Relaxed point defects in KBa17Sc9Li9Ge12Si6 (Pmm2)

Each is one defect in a periodic cell, named by the atoms that it adds and removes. Nearby atoms may have rearranged, and its site needn't be the most stable one. Unless it was free, the lattice is the bulk crystal's, which may come from another functional.

One K vacancy (Ba34Ge24KLi18Sc18Si12), relaxed in r2SCAN+rVV10:
107
Lattice="0 0 -15.293 0 14.036 7.6465 14.055 0 -22.9395" pbc="T T T"
Ge 11.62 2.401 -32.076
Li 11.735 0 -30.724
Li 11.71 4.678 -30.579
Si 9.359 0 -29.103
Ba 11.798 2.282 -28.022
Ba 11.724 7.017 -27.969
Ba 11.87 11.842 -27.874
Ba 9.398 0 -25.561
Ba 9.375 4.659 -25.562
Ge 11.679 2.391 -24.463
Si 7.062 2.333 -24.402
Ge 11.712 7.008 -24.429
Ge 11.62 11.635 -24.43
Li 11.738 0 -23.027
Li 7.061 0 -22.92
Sc 9.404 2.341 -22.902
Li 7.04 4.672 -22.925
Li 11.721 4.658 -22.906
Sc 9.373 7.013 -22.929
Li 11.71 9.358 -22.933
Sc 9.331 11.695 -22.919
Si 4.696 0 -21.457
Si 9.412 0 -21.427
Ge 9.386 4.682 -21.417
Ge 9.366 9.35 -21.429
Ba 11.798 11.754 -20.375
Ba 7.045 2.33 -20.302
Ba 7.027 7.018 -20.293
Ba 11.724 7.019 -20.322
Ba 7.01 11.706 -20.302
Ba 11.87 2.194 -20.228
Ba 4.657 0 -17.915
Ba 9.358 0 -17.885
Ba 4.68 4.659 -17.915
Ba 9.362 4.666 -17.919
Ba 9.375 9.377 -17.915
Si 6.993 2.333 -16.755
Ge 2.376 2.391 -16.816
Ge 7.027 7.018 -16.762
Ge 11.712 7.028 -16.783
Ge 11.679 11.645 -16.816
Si 7.062 11.703 -16.755
Li 2.317 0 -15.381
Li 6.994 0 -15.273
Sc 4.651 2.341 -15.255
Sc 9.331 2.341 -15.273
Li 2.334 4.658 -15.259
Li 7.015 4.672 -15.278
Sc 4.682 7.013 -15.283
Sc 9.373 7.023 -15.283
Li 7.04 9.364 -15.278
Li 11.721 9.378 -15.259
Sc 4.724 11.695 -15.273
Sc 9.404 11.695 -15.255
Ge 0 0 -13.991
Si 4.643 0 -13.78
Ge 4.669 4.682 -13.77
Ge 9.366 4.686 -13.783
Ge 4.689 9.35 -13.783
Ge 9.386 9.354 -13.77
Ba 7.01 2.33 -12.656
Ba 2.331 7.019 -12.676
Ba 7.045 11.706 -12.656
Ba 2.185 2.194 -12.581
Ba 7.027 7.018 -12.647
Ba 4.692 4.666 -10.273
Ba 4.68 9.377 -10.269
Ba 9.362 9.37 -10.273
Ba 4.697 0 -10.238
Ba 0 4.678 -10.247
Ge 2.376 11.645 -9.17
Ge 2.435 2.401 -9.137
Ge 2.343 7.028 -9.136
Ge 7.027 7.018 -9.115
Si 6.993 11.703 -9.109
Sc 0 2.187 -7.875
Li 2.32 0 -7.784
Sc 0 7.032 -7.65
Sc 0 11.699 -7.746
Sc 4.724 2.341 -7.626
Li 2.345 4.678 -7.64
Sc 4.682 7.023 -7.636
Li 2.334 9.378 -7.613
Li 7.015 9.364 -7.632
Sc 4.651 11.695 -7.609
Si 0 4.63 -6.257
Ge 0 0 -6.228
Si 0 9.374 -6.154
Ge 4.689 4.686 -6.136
Ge 4.669 9.354 -6.124
Ba 2.257 2.282 -5.082
Ba 2.331 7.017 -5.029
Ba 2.185 11.842 -4.935
Ba 0 4.662 -2.655
K 0 0 -2.638
Ba 0 9.358 -2.601
Ba 4.692 9.37 -2.626
Ge 2.343 7.008 -1.49
Ge 2.435 11.635 -1.49
Sc 0 11.849 -0.229
Sc 0 2.337 -0.099
Sc 0 7.004 -0.004
Li 2.345 9.358 0.007
Si 0 9.406 1.39
Si 0 4.662 1.492
Ba 2.257 11.754 2.564
Ba 0 9.374 4.991

One Li vacancy (Ba34Ge24K2Li17Sc18Si12, net moment 0.7 μB), relaxed in r2SCAN+rVV10:
107
Lattice="0 0 -15.293 0 14.036 7.6465 14.055 0 -22.9395" pbc="T T T"
Ba 14.043 4.676 -33.223
Ge 11.666 2.383 -32.095
Li 11.706 0 -30.665
Sc 14.031 2.331 -30.675
Li 11.711 4.677 -30.578
Sc 14.051 7.019 -30.598
Ge 13.964 0 -29.167
Si 9.374 0 -29.1
Ba 11.762 2.3 -27.963
Ba 11.725 7.018 -27.966
Ba 11.79 11.757 -27.963
K 14.048 0 -25.581
Ba 9.37 4.668 -25.567
Ba 14.043 9.36 -25.576
Ba 9.374 0 -25.55
Si 7.029 2.338 -24.414
Ge 11.674 2.383 -24.441
Ge 11.711 7.015 -24.438
Ge 11.666 11.653 -24.449
Li 11.735 0 -23.008
Sc 14.051 7.017 -22.951
Sc 14.031 11.705 -23.029
Li 7.048 0 -22.94
Sc 9.371 2.343 -22.927
Li 7.036 4.68 -22.929
Li 11.721 4.674 -22.933
Sc 9.376 7.019 -22.934
Li 11.711 9.359 -22.932
Sc 9.363 11.692 -22.924
Si 9.39 0 -21.457
Si 4.783 0 -21.441
Ge 9.38 4.684 -21.433
Ge 9.37 9.354 -21.429
Ba 7.045 2.334 -20.302
Ba 11.79 2.279 -20.317
Ba 7.032 7.023 -20.301
Ba 11.725 7.018 -20.319
Ba 6.999 11.734 -20.296
Ba 11.762 11.736 -20.316
Ba 4.685 0 -17.913
Ba 9.382 0 -17.906
Ba 4.679 4.654 -17.927
Ba 9.367 4.671 -17.921
Ba 9.37 9.368 -17.921
Si 7.028 2.335 -16.764
Ge 2.383 2.379 -16.819
Ge 7.031 7.013 -16.772
Ge 11.711 7.021 -16.792
Si 7.029 11.698 -16.768
Ge 11.674 11.653 -16.794
Li 2.327 0 -15.36
Li 7.024 0 -15.289
Sc 4.688 2.337 -15.285
Sc 9.363 2.344 -15.278
Li 2.34 4.671 -15.285
Li 7.025 4.666 -15.283
Sc 4.689 7.015 -15.288
Sc 9.376 7.017 -15.287
Li 7.036 9.356 -15.283
Li 11.721 9.362 -15.286
Sc 4.719 11.658 -15.269
Sc 9.371 11.693 -15.28
Ge 0.007 0 -13.872
Si 4.669 0 -13.783
Ge 4.683 4.68 -13.793
Ge 9.37 4.682 -13.783
Ge 4.688 9.343 -13.777
Ge 9.38 9.352 -13.787
Ba 2.284 2.302 -12.68
Ba 2.332 7.015 -12.671
Ba 7.032 7.013 -12.654
Ba 7.045 11.702 -12.656
Ba 6.999 2.302 -12.65
Ba 4.706 4.682 -10.28
Ba 4.679 9.382 -10.28
Ba 9.367 9.365 -10.275
K 0.087 0 -10.203
Ba 4.508 0 -10.09
Ge 2.378 2.492 -9.156
Ge 2.383 11.657 -9.173
Ge 2.347 7.019 -9.141
Ge 7.031 7.023 -9.125
Si 7.028 11.701 -9.118
Sc 0.001 11.72 -7.733
Sc 4.719 2.378 -7.623
Li 2.337 4.703 -7.618
Sc 4.689 7.021 -7.642
Li 2.34 9.365 -7.639
Li 7.025 9.37 -7.636
Sc 4.688 11.699 -7.638
Si -0.001 4.666 -6.188
Si 0.001 9.369 -6.194
Ge 4.688 4.693 -6.13
Ge 4.683 9.356 -6.146
Ba 2.285 2.196 -5.134
Ba 2.332 7.021 -5.025
Ba 2.284 11.734 -5.033
Ba 0.014 4.646 -2.645
Ba 4.706 9.354 -2.633
Ge 2.347 7.017 -1.495
Ge 2.378 11.544 -1.51
Sc 0.001 2.316 -0.087
Li 2.337 9.333 0.029
Si 0.001 4.667 1.453
Si -0.001 9.37 1.459
Ba 2.285 11.84 2.513
Ba 0.014 9.39 5.002

One Ba vacancy (Ba33Ge24K2Li18Sc18Si12), relaxed in r2SCAN+rVV10:
107
Lattice="0 0 -15.293 0 14.036 7.6465 14.055 0 -22.9395" pbc="T T T"
Ge 11.58 2.328 -32.056
Li 11.727 4.678 -30.68
Ba 11.807 2.306 -28.055
Ba 11.762 7.004 -28.05
Ba 11.773 11.756 -27.966
Ba 9.4 0.017 -25.554
Ba 9.385 4.672 -25.582
Ge 11.676 2.369 -24.477
Ge 11.715 7.034 -24.472
Si 7.081 2.34 -24.401
Ge 11.673 11.638 -24.434
Li 11.729 0.025 -22.966
Li 11.722 4.676 -22.976
Li 11.718 14.024 -23.016
Li 7.048 0 -22.924
Sc 9.418 2.339 -22.895
Li 7.077 4.674 -22.912
Sc 9.428 7.02 -22.896
Li 11.722 9.334 -22.9
Sc 9.364 11.684 -22.922
Si 9.367 14.026 -21.451
Si 9.397 0.002 -21.429
Ge 9.424 4.682 -21.394
Ge 9.398 9.353 -21.408
Ba 7.059 2.329 -20.293
Ba 7.061 7.019 -20.284
Ba 7.03 11.708 -20.294
Ba 11.779 11.743 -20.329
Ba 11.91 2.429 -20.197
Ba 11.874 6.867 -20.195
Ba 4.655 0.017 -17.907
Ba 9.365 0.004 -17.908
Ba 4.67 4.672 -17.935
Ba 9.351 4.672 -17.877
Ba 9.362 9.362 -17.919
Si 6.974 2.34 -16.755
Ge 2.379 2.369 -16.83
Ge 6.975 7.016 -16.752
Ge 11.619 7.072 -16.756
Si 7.029 11.699 -16.755
Ge 11.675 11.668 -16.785
Li 2.326 0.025 -15.32
Li 7.007 0 -15.277
Sc 9.3 2.339 -15.265
Li 2.333 4.676 -15.329
Li 6.978 4.674 -15.266
Sc 9.313 7.023 -15.268
Li 7.009 9.363 -15.273
Li 11.702 9.373 -15.281
Sc 4.691 11.684 -15.276
Sc 9.365 11.707 -15.273
Sc 4.637 2.339 -15.249
Sc 4.627 7.02 -15.249
Ge 0 0.007 -13.837
Si 4.658 0.002 -13.783
Ge 9.341 4.683 -13.79
Ge 4.657 9.353 -13.762
Ge 9.359 9.366 -13.776
Si 4.688 14.026 -13.804
Ge 4.631 4.682 -13.748
Ba 6.996 2.329 -12.647
Ba 2.145 2.429 -12.55
Ba 6.994 7.019 -12.637
Ba 7.025 11.708 -12.648
Ba 2.181 6.867 -12.549
Ba 4.69 0.004 -10.261
Ba 9.378 9.348 -10.272
Ba 4.693 9.362 -10.272
Ba 4.704 4.672 -10.23
Ge 2.475 2.328 -9.117
Ge 7.08 7.016 -9.106
Ge 2.436 7.072 -9.11
Ge 2.38 11.668 -9.139
Si 7.026 11.699 -9.109
Sc 0 2.496 -7.947
Sc 0 6.852 -7.859
Li 2.328 4.678 -7.741
Sc 0 11.741 -7.724
Sc 4.755 2.339 -7.619
Sc 4.742 7.023 -7.622
Li 2.353 9.373 -7.635
Li 7.046 9.363 -7.626
Sc 4.69 11.707 -7.627
Ge 0 0.06 -6.353
Si 0 9.321 -6.283
Si 0 4.666 -6.192
Ge 4.714 4.683 -6.144
Ge 4.696 9.366 -6.13
Ba 2.248 2.306 -5.115
Ba 2.293 7.004 -5.11
Ba 2.282 11.756 -5.027
K 0 0.001 -2.68
Ba 0 9.367 -2.671
Ba 0 4.662 -2.619
Ba 4.677 9.348 -2.625
K 0 14.023 -2.612
Ge 2.34 7.034 -1.533
Ge 2.382 11.638 -1.495
Sc 0 2.284 -0.115
Sc 0 11.695 -0.089
Li 2.337 14.024 -0.076
Sc 0 7.048 -0.045
Li 2.333 9.334 0.04
Si 0 4.661 1.257
Si 0 9.365 1.497
Ba 2.276 11.743 2.61
Ba 0 9.373 5.055

One Sc vacancy (Ba34Ge24K2Li18Sc17Si12), relaxed in r2SCAN+rVV10:
107
Lattice="0 0 -15.293 0 14.036 7.6465 14.055 0 -22.9395" pbc="T T T"
Ge 11.701 2.37 -32.096
Li 11.765 4.665 -30.598
Ge 14.048 0.026 -29.168
Ge 14.048 14.01 -29.168
Ba 11.787 2.296 -27.958
Ba 11.733 7.018 -27.955
Ba 11.787 11.74 -27.958
Ba 9.374 0.016 -25.566
Ba 9.283 4.724 -25.621
Ba 14.012 4.66 -25.567
Ba 14.012 9.376 -25.567
Ge 11.616 7.018 -24.464
Si 7.023 2.352 -24.421
Ge 11.645 2.379 -24.447
Ge 11.645 11.657 -24.447
Li 11.728 0.002 -23.004
Sc 14.022 2.288 -23.022
Sc 13.92 7.018 -22.961
Sc 14.022 11.748 -23.022
Li 11.728 14.034 -23.004
Li 7.041 0.052 -22.916
Sc 9.344 2.358 -22.927
Li 7.016 4.685 -22.928
Li 11.664 4.668 -22.946
Sc 9.331 7.018 -22.929
Li 11.664 9.368 -22.946
Sc 9.344 11.678 -22.927
Si 14.009 4.644 -21.503
Si 14.009 9.392 -21.503
Si 9.39 0.026 -21.448
Si 4.68 0.096 -21.42
Ge 9.36 4.687 -21.428
Ge 9.36 9.349 -21.428
Si 9.39 14.01 -21.448
Ba 11.763 2.292 -20.31
Ba 7.006 7.018 -20.272
Ba 11.713 7.018 -20.31
Ba 11.763 11.744 -20.31
Ba 6.971 2.41 -20.25
Ba 6.971 11.626 -20.25
Ba 9.405 4.659 -17.915
Ba 9.405 9.377 -17.915
Ba 4.68 4.929 -17.458
Ba 4.68 9.107 -17.458
Ge 2.366 2.339 -16.771
Ge 7.271 7.018 -16.81
Ge 11.802 7.018 -16.823
Ge 11.701 11.666 -16.803
Si 7.051 2.291 -16.749
Si 7.051 11.745 -16.749
Sc 4.698 2.198 -15.268
Sc 9.397 2.305 -15.283
Li 2.234 4.573 -15.281
Li 7.13 4.561 -15.29
Sc 9.507 7.018 -15.303
Li 11.765 9.371 -15.305
Li 7.13 9.475 -15.29
Sc 9.397 11.731 -15.283
Sc 4.698 11.838 -15.268
Ge 9.416 4.661 -13.811
Ge 9.416 9.375 -13.811
Ge 4.679 4.423 -13.744
Ge 4.679 9.613 -13.744
Ba 2.597 7.018 -13.138
Ba 6.761 7.018 -13.146
Ba 2.275 2.251 -12.679
Ba 7.038 2.287 -12.669
Ba 7.038 11.749 -12.669
K 0.006 0.012 -10.301
Ba 4.677 0.015 -10.272
Ba 0.085 4.721 -10.337
Ba 4.692 4.696 -10.299
Ba 0.085 9.315 -10.337
Ba 4.692 9.34 -10.299
Ba 9.283 9.312 -10.328
Ba 4.677 14.021 -10.272
Ba 9.374 14.02 -10.273
Ge 2.369 7.018 -9.183
Ge 7.002 7.018 -9.162
Ge 2.389 2.398 -9.148
Ge 2.389 11.638 -9.148
Si 7.023 11.684 -9.128
Li 2.32 0.049 -7.692
Sc 0.017 2.338 -7.73
Sc 0.038 7.018 -7.651
Sc 0.017 11.698 -7.73
Li 2.32 13.987 -7.692
Sc 4.695 2.382 -7.637
Li 2.351 4.689 -7.634
Sc 4.682 7.018 -7.635
Li 2.351 9.347 -7.634
Li 7.016 9.351 -7.635
Sc 4.695 11.654 -7.637
Li 7.041 13.984 -7.623
Si 0.011 4.672 -6.185
Si 0.011 9.364 -6.185
Ge 4.679 4.705 -6.088
Ge 4.679 9.331 -6.088
Si 4.68 13.94 -6.127
Ba 2.334 2.37 -4.98
Ba 2.35 7.018 -4.995
Ba 2.334 11.666 -4.98
Ge 2.091 7.018 -1.538
Ge 2.366 11.697 -1.478
Li 2.234 9.463 0.012
Ba 2.275 11.785 2.614
K 0.006 14.024 4.992

One Ge vacancy (Ba34Ge23K2Li18Sc18Si12), relaxed in r2SCAN+rVV10:
107
Lattice="0 0 -15.293 0 14.036 7.6465 14.055 0 -22.9395" pbc="T T T"
Ba 13.964 4.738 -33.23
Ge 11.705 2.385 -32.098
Sc 13.941 2.325 -30.575
Li 11.705 4.68 -30.568
Sc 14.052 7.019 -30.592
Si 9.386 0 -29.098
Ba 11.723 7.025 -27.968
Ba 11.776 11.743 -27.974
Ba 11.727 2.287 -27.909
Ba 9.37 4.683 -25.567
Ba 14.049 4.668 -25.562
Ba 14.05 9.375 -25.568
K 14.025 14.023 -25.583
Si 6.989 2.333 -24.42
Ge 11.656 2.38 -24.433
Ge 11.71 7.017 -24.436
Ge 11.678 11.657 -24.442
Li 11.723 0 -23.004
Sc 14.041 2.308 -23.028
Sc 14.05 11.727 -23.023
Li 11.723 14.032 -23
Sc 9.347 2.339 -22.933
Li 7.032 4.671 -22.927
Li 11.709 4.674 -22.929
Sc 9.368 7.015 -22.94
Li 11.717 9.363 -22.938
Sc 9.372 11.693 -22.933
Si 4.668 0.023 -21.467
Si 9.368 0 -21.451
Si 14.052 4.662 -21.473
Ge 9.36 4.679 -21.432
Ge 9.37 9.349 -21.439
Ba 7.077 2.326 -20.259
Ba 11.766 2.288 -20.337
Ba 7.028 7.018 -20.308
Ba 11.708 7.039 -20.344
Ba 7.045 11.685 -20.333
Ba 11.773 11.745 -20.328
Ba 4.692 4.673 -17.912
Ba 9.366 4.684 -17.92
Ba 9.37 9.365 -17.916
Ba 14.049 9.382 -17.926
Ba 9.383 14.017 -17.906
K 14.052 14.032 -17.931
Si 7.045 2.335 -16.761
Ge 2.384 2.381 -16.77
Ge 7.028 7.018 -16.771
Ge 11.715 7.013 -16.794
Si 7.025 11.703 -16.772
Ge 11.675 11.653 -16.801
Li 7.036 -0.001 -15.286
Sc 4.704 2.339 -15.284
Sc 9.392 2.337 -15.285
Li 2.339 4.683 -15.286
Li 7.036 4.671 -15.283
Sc 4.682 7.021 -15.284
Sc 9.375 7.019 -15.288
Li 7.028 9.364 -15.291
Li 11.719 9.361 -15.287
Sc 4.692 11.691 -15.277
Sc 9.373 11.693 -15.282
Li 7.037 14.032 -15.279
Ge 0.004 0.005 -13.866
Si 4.682 0.001 -13.796
Ge 4.684 4.678 -13.773
Ge 9.385 4.679 -13.785
Ge 4.68 9.36 -13.789
Ge 9.377 9.354 -13.787
Ba 2.292 2.299 -12.74
Ba 7.041 2.328 -12.676
Ba 2.329 7.019 -12.677
Ba 7.043 7.034 -12.671
Ba 7.036 11.702 -12.668
Ba 4.741 4.718 -10.276
Ba 4.691 9.37 -10.275
Ba 9.373 9.369 -10.27
Ba 4.682 14.03 -10.252
Ba 9.388 14.02 -10.258
Ge 2.383 11.644 -9.154
Ge 2.341 6.956 -9.148
Ge 7.016 7.004 -9.132
Si 7.027 11.697 -9.125
Sc 0.001 11.722 -7.729
Li 2.328 14.03 -7.714
Sc 4.789 2.336 -7.56
Li 2.333 4.713 -7.604
Sc 4.681 7.015 -7.639
Li 2.338 9.35 -7.638
Li 7.024 9.357 -7.649
Sc 4.685 11.688 -7.634
Ge 0.013 0.025 -6.238
Si 0.007 4.643 -6.198
Ge 4.667 4.655 -6.157
Si 0.003 9.362 -6.191
Ge 4.678 9.342 -6.144
Ba 2.285 2.293 -4.954
Ba 2.329 7.028 -5.009
Ba 2.281 11.748 -5.032
Ba 4.687 9.359 -2.625
Ba 4.754 13.965 -2.62
Ge 2.345 7.025 -1.498
Ge 2.385 11.708 -1.503
Sc 0.001 7.022 -0.008
Li 2.336 9.373 0.008
Li 2.337 13.977 -0.008
Si 0 9.379 1.456
Ba 2.28 11.734 2.637

One Si vacancy (Ba34Ge24K2Li18Sc18Si11), relaxed in r2SCAN+rVV10:
107
Lattice="0 0 -15.293 0 14.036 7.6465 14.055 0 -22.9395" pbc="T T T"
Ge 11.674 2.382 -32.11
Li 11.712 4.675 -30.587
Si 9.375 0.003 -29.1
Ba 11.775 2.287 -27.983
Ba 11.723 7.02 -27.977
Ba 11.758 11.732 -27.966
Ba 9.36 4.67 -25.584
Ge 11.672 11.65 -24.451
Si 7.041 2.337 -24.412
Ge 11.695 2.382 -24.436
Ge 11.739 7.007 -24.414
Li 11.659 4.673 -22.982
Li 11.729 14.034 -23.017
Li 7.032 0.001 -22.932
Sc 9.371 2.337 -22.931
Li 7.041 4.672 -22.937
Sc 9.377 7.021 -22.933
Li 11.715 9.379 -22.941
Sc 9.369 11.698 -22.929
Si 4.68 0.003 -21.454
Si 9.383 0.003 -21.448
Ge 9.437 4.681 -21.429
Ge 9.379 9.354 -21.428
Ba 11.717 2.212 -20.318
Ba 7.019 2.323 -20.314
Ba 7.021 7.022 -20.304
Ba 11.662 7.111 -20.302
Ba 7.029 11.707 -20.315
Ba 11.762 11.757 -20.326
Ba 4.695 4.67 -17.938
Ba 9.369 4.672 -17.921
Ba 9.348 9.381 -17.902
Ba 9.385 14.032 -17.901
Si 7.014 2.337 -16.766
Ge 2.36 2.382 -16.789
Ge 7.014 7.015 -16.766
Ge 11.711 7.019 -16.799
Si 7.028 11.7 -16.765
Ge 11.672 11.654 -16.798
Li 11.714 14.008 -15.362
Li 7.023 0.001 -15.285
Sc 4.683 2.337 -15.285
Sc 9.365 2.343 -15.29
Li 2.395 4.673 -15.335
Li 7.014 4.672 -15.29
Sc 4.678 7.021 -15.287
Sc 9.366 7.016 -15.292
Li 7.023 9.361 -15.282
Li 11.716 9.361 -15.29
Sc 4.686 11.698 -15.283
Sc 9.368 11.691 -15.28
Ge 0 0.001 -13.863
Si 4.672 0.003 -13.802
Ge 4.618 4.681 -13.783
Ge 9.364 4.681 -13.787
Ge 9.37 9.349 -13.783
Ge 4.676 9.354 -13.782
Ba 2.338 2.212 -12.672
Ba 7.036 2.323 -12.667
Ba 7.034 7.022 -12.657
Ba 2.393 7.111 -12.656
Ba 7.026 11.707 -12.669
Ba 4.686 4.672 -10.275
Ba 4.707 9.381 -10.255
Ba 9.368 9.367 -10.266
Ba 4.67 14.032 -10.255
Ba 0 4.671 -10.24
Ba 9.36 14.024 -10.245
Ge 2.381 2.382 -9.171
Ge 2.344 7.019 -9.153
Ge 2.383 11.654 -9.151
Ge 7.041 7.015 -9.12
Si 7.027 11.7 -9.119
Sc 0 2.298 -7.744
Sc 0 7.028 -7.661
Sc 0 11.732 -7.73
Li 2.341 14.008 -7.715
Sc 4.69 2.343 -7.644
Li 2.343 4.675 -7.647
Sc 4.689 7.016 -7.646
Li 2.339 9.361 -7.643
Li 7.032 9.361 -7.635
Sc 4.687 11.691 -7.633
Si 0 4.664 -6.216
Si 0 9.375 -6.194
Ge 4.691 4.681 -6.141
Ge 4.685 9.349 -6.136
Ba 2.28 2.287 -5.043
Ba 2.332 7.02 -5.037
Ba 2.297 11.732 -5.027
Ba 0 4.671 -2.695
Ba 0 9.424 -2.686
Ba 4.687 9.367 -2.62
K 0 14.028 -2.644
Ba 4.695 14.024 -2.599
Ge 2.316 7.007 -1.475
Ge 2.383 11.65 -1.512
Sc 0 2.133 -0.195
Sc 0 7.158 -0.068
Sc 0 11.722 -0.091
Li 2.326 14.034 -0.078
Li 2.34 9.379 -0.002
Ge 0 14.03 1.405
Si 0 9.368 1.467
Ba 2.293 11.757 2.614
K 0 13.971 4.925
Ba 0 9.384 5.023
